Relaxed structures: Y2FeC2

Films of Y2FeC2 were cut with (001) or (010) faces. Each has the bulk's composition, and bare surfaces. Indices refer to the conventional cell of the ordered crystal (C2/m). The in-plane lattice was held at the bulk's, and all atoms relaxed.

Y2FeC2 (C2/m), spin-polarized, relaxed in r2SCAN+rVV10:
{"group": "C2/m", "cell": {"a": 10.875, "b": 5.052, "c": 6.651, "beta": 120.61}, "sites": [["C", "4i", 0.015, 0.5, 0.2925], ["C", "4i", 0.1868, 0, 0.1127], ["Fe", "4i", 0.1284, 0.5, 0.6286], ["Y", "4i", 0.0382, 0, 0.2787], ["Y", "4i", 0.1821, 0.5, 0.1133]]}

The (001) surface of Y2FeC2 (C2/m), 11.3 Å film, spin-polarized, relaxed in r2SCAN:
20
Lattice="5.065 0 0 -2.5325 5.4537 0 0 0 23.0336" pbc="T T F"
Y 0 4.172 6.57
C 2.532 4.023 6.665
Y 0 0.697 7.534
C 2.532 0.862 7.487
Fe 2.532 2.699 7.841
Fe 2.532 0.815 9.412
C 2.532 2.621 9.761
Y 0 2.968 9.904
C 0 5.142 10.867
Y 2.532 5.096 10.892
Y 2.532 1.908 12.141
C 0 1.862 12.166
Y 0 4.036 13.13
C 2.532 4.383 13.272
Fe 0 0.736 13.622
Fe 2.532 4.306 15.193
C 0 0.689 15.547
Y 2.532 0.853 15.499
C 2.532 2.981 16.369
Y 0 2.832 16.464

The (001) surface of Y2FeC2 (C2/m), 11.3 Å film, spin-polarized, relaxed in r2SCAN+rVV10:
20
Lattice="5.0502 0 0 -2.5251 5.4367 0 0 0 23.0336" pbc="T T F"
Y 0 4.148 6.563
C 2.525 4.002 6.664
C 2.525 0.848 7.496
Y 0 0.684 7.552
Fe 2.525 2.684 7.846
Fe 2.525 0.807 9.418
C 2.525 2.613 9.765
Y 0 2.96 9.9
C 0 5.124 10.876
Y 2.525 5.079 10.894
Y 2.525 1.904 12.14
C 0 1.858 12.158
Y 0 4.022 13.134
C 2.525 4.369 13.269
Fe 0 0.739 13.615
Fe 2.525 4.298 15.188
C 0 0.697 15.538
Y 2.525 0.862 15.482
C 2.525 2.98 16.369
Y 0 2.834 16.471

The (010) surface of Y2FeC2 (C2/m), 10.0 Å film, spin-polarized, relaxed in r2SCAN:
40
Lattice="9.4466 -0.0516 0 -0.7544 6.6412 0 0 0 20.4656" pbc="T T F"
Y 1.613 0.461 6.483
Y 4.86 1.764 6.464
C 9.089 1.806 6.508
C 2.632 2.769 6.463
C 6.06 3.82 6.463
C -0.397 4.784 6.508
Y 3.833 4.826 6.464
Y 7.079 6.128 6.483
Fe 0.836 3.305 6.572
Fe 7.856 3.284 6.572
C 1.7 0.492 8.94
C 4.712 1.458 8.922
C 3.98 5.132 8.922
C 6.993 6.098 8.94
Fe 3.512 -0.012 8.958
Y 8.888 1.544 9
Y 2.671 2.83 8.978
Y 6.022 3.76 8.978
Y -0.196 5.045 9
Fe 5.18 6.602 8.958
Y 1.675 0.465 11.487
Y 4.905 1.699 11.466
C 9.081 1.785 11.544
C 2.646 2.803 11.526
Fe 0.834 3.307 11.507
Fe 7.858 3.283 11.507
C 6.046 3.787 11.526
C -0.388 4.804 11.544
Y 3.787 4.891 11.466
Y 7.017 6.124 11.487
Fe 3.51 -0.01 13.894
Fe 5.182 6.6 13.894
C 1.714 0.525 14.003
C 4.703 1.437 13.957
Y 8.933 1.479 14.001
Y 2.733 2.834 13.982
Y 5.959 3.756 13.982
Y -0.241 5.11 14.001
C 3.989 5.152 13.957
C 6.978 6.064 14.003

The (010) surface of Y2FeC2 (C2/m), 10.0 Å film, spin-polarized, relaxed in PBEsol:
40
Lattice="9.2211 -0.0001 0 -0.7005 6.5666 0 0 0 20.4656" pbc="T T F"
Y 4.81 1.746 6.525
C 2.578 2.738 6.495
C 5.943 3.828 6.495
Y 3.711 4.82 6.525
Y 1.605 0.446 6.559
C 8.874 1.89 6.557
C -0.354 4.677 6.557
Y 6.916 6.12 6.559
Fe 0.845 3.254 6.668
Fe 7.675 3.312 6.668
Fe 3.422 0.01 8.917
C 4.608 1.422 8.946
C 3.912 5.145 8.946
Fe 5.099 6.557 8.917
C 1.642 0.495 8.971
Y 8.667 1.612 9.011
Y 2.619 2.822 8.997
Y 5.902 3.745 8.997
Y -0.146 4.954 9.011
C 6.879 6.072 8.971
Y 1.641 0.461 11.469
Y 4.815 1.671 11.455
C 8.873 1.862 11.519
C 2.619 2.789 11.495
Fe 0.839 3.273 11.548
Fe 7.682 3.293 11.548
C 5.902 3.778 11.495
C -0.353 4.705 11.519
Y 3.706 4.896 11.455
Y 6.879 6.105 11.469
Fe 3.415 0.029 13.798
Fe 5.106 6.537 13.798
C 4.607 1.393 13.908
Y 8.672 1.537 13.94
Y 2.655 2.837 13.907
Y 5.865 3.729 13.907
Y -0.151 5.03 13.94
C 3.914 5.173 13.908
C 1.682 0.545 13.97
C 6.838 6.022 13.97

The (010) surface of Y2FeC2 (C2/m), 10.0 Å film, spin-polarized, relaxed in r2SCAN+rVV10:
40
Lattice="9.4216 -0.05 0 -0.7514 6.6127 0 0 0 20.4656" pbc="T T F"
Y 1.614 0.449 6.489
Y 4.849 1.751 6.47
C 9.068 1.797 6.515
C 2.626 2.757 6.467
C 6.044 3.806 6.467
C -0.398 4.766 6.515
Y 3.821 4.811 6.47
Y 7.056 6.114 6.489
Fe 0.836 3.293 6.577
Fe 7.834 3.27 6.577
C 1.693 0.491 8.942
C 4.696 1.454 8.924
C 3.974 5.108 8.924
C 6.977 6.072 8.942
Fe 3.5 -0.014 8.962
Y 8.865 1.544 9.004
Y 2.661 2.826 8.982
Y 6.009 3.737 8.982
Y -0.195 5.018 9.004
Fe 5.17 6.577 8.962
Y 1.674 0.456 11.484
Y 4.892 1.687 11.461
C 9.06 1.777 11.541
C 2.642 2.79 11.523
Fe 0.835 3.296 11.503
Fe 7.835 3.267 11.503
C 6.029 3.772 11.523
C -0.39 4.786 11.541
Y 3.778 4.876 11.461
Y 6.996 6.107 11.484
Fe 3.499 -0.012 13.888
Fe 5.172 6.574 13.888
C 1.709 0.524 13.998
C 4.689 1.435 13.951
Y 8.907 1.48 13.995
Y 2.721 2.832 13.977
Y 5.949 3.73 13.977
Y -0.237 5.083 13.995
C 3.981 5.128 13.951
C 6.961 6.038 13.998
